Relaxed structures: Fm-3m Pd(110) on Pm-3m MgAu(110)

4 cells of Pd(110) on 3 of MgAu(110), with [1-10] along [1-11]; the film is strained by +2.2% and +2.2% in the plane and −1.8% along its normal. The learned potential PET-MAD placed the film on the substrate, for up to three pairs of terminations. DFT then relaxed up to 6 Å on each side of the interface, with the rest of the substrate held and the rest of the film rigid, and the same atoms of each slab alone.

The interface (Au15Mg15Pd36), relaxed in r2SCAN+rVV10:
66
Lattice="3.2533 4.6009 0 -6.5066 4.6009 0 0 0 35.84" pbc="T T F"
Mg -0.001 0 6.985
Mg -3.254 4.601 6.985
Mg -0.001 4.601 6.985
Au -1.626 2.298 7.149
Au -4.88 6.899 7.149
Au -1.626 6.899 7.149
Mg -0.002 2.301 9.345
Au -4.883 4.6 9.341
Au -1.63 4.6 9.341
Au 1.623 4.6 9.341
Mg -3.255 6.902 9.345
Mg -0.002 6.902 9.345
Mg 0 0 11.637
Au -1.627 2.3 11.637
Au 1.627 2.3 11.637
Mg -3.253 4.601 11.637
Mg 0 4.601 11.637
Au -1.627 6.901 11.637
Mg -3.127 6.928 13.827
Mg -0.14 2.115 13.913
Au 1.386 4.417 14.034
Au -4.704 4.536 13.981
Mg -0.093 6.783 14.016
Au -1.675 4.487 14.065
Au -4.711 6.654 15.844
Au -1.864 1.809 16.148
Mg 3.215 4.549 16.102
Au -4.335 3.194 16.646
Mg 0.153 3.751 16.799
Mg -2.564 5.421 16.824
Pd -5.239 5.509 18.208
Pd -3.643 7.751 18.169
Pd -1.993 3.337 18.295
Pd -0.353 5.693 18.273
Pd -1.152 0.941 19.472
Pd 0.453 3.268 19.505
Pd -4.471 3.295 19.574
Pd -2.805 5.569 19.595
Pd -1.993 3.25 20.946
Pd -5.261 5.581 20.918
Pd -0.36 5.554 20.938
Pd -3.642 7.875 20.904
Pd -1.185 0.957 22.24
Pd -4.452 3.268 22.259
Pd 0.443 3.259 22.257
Pd -2.819 5.566 22.277
Pd -2.004 3.261 23.619
Pd -5.258 5.562 23.619
Pd -0.378 5.562 23.619
Pd -3.631 7.862 23.619
Pd -1.189 0.961 24.937
Pd -4.443 3.261 24.937
Pd 0.437 3.261 24.937
Pd -2.816 5.562 24.937
Pd -1.998 3.265 26.275
Pd -5.252 5.566 26.275
Pd -0.372 5.566 26.275
Pd -3.625 7.866 26.275
Pd -1.185 0.962 27.673
Pd -4.438 3.262 27.673
Pd 0.442 3.262 27.673
Pd -2.811 5.562 27.673
Pd -1.998 3.259 28.889
Pd -5.251 5.559 28.889
Pd -0.371 5.559 28.889
Pd -3.624 7.86 28.889

The strained slab of Fm-3m Pd(110) alone (Pd36), relaxed in r2SCAN+rVV10:
36
Lattice="3.2533 4.6009 0 -6.5066 4.6009 0 0 0 24" pbc="T T F"
Pd -2.004 3.261 6.738
Pd -5.257 5.562 6.738
Pd -0.377 5.562 6.738
Pd -3.63 7.862 6.738
Pd -1.192 0.96 7.92
Pd -4.445 3.261 7.92
Pd 0.435 3.261 7.92
Pd -2.818 5.561 7.92
Pd -2.007 3.26 9.337
Pd -5.261 5.561 9.337
Pd -0.381 5.561 9.337
Pd -3.634 7.861 9.337
Pd -1.195 0.959 10.663
Pd -4.449 3.259 10.663
Pd 0.431 3.259 10.663
Pd -2.822 5.56 10.663
Pd -2.009 3.259 12.01
Pd -5.262 5.56 12.01
Pd -0.382 5.56 12.01
Pd -3.636 7.86 12.01
Pd -1.194 0.959 13.327
Pd -4.447 3.259 13.327
Pd 0.432 3.259 13.327
Pd -2.821 5.56 13.327
Pd -2.003 3.263 14.665
Pd -5.256 5.564 14.665
Pd -0.376 5.564 14.665
Pd -3.63 7.864 14.665
Pd -1.189 0.959 16.064
Pd -4.443 3.26 16.064
Pd 0.437 3.26 16.064
Pd -2.816 5.56 16.064
Pd -2.002 3.257 17.279
Pd -5.256 5.557 17.279
Pd -0.376 5.557 17.279
Pd -3.629 7.857 17.279
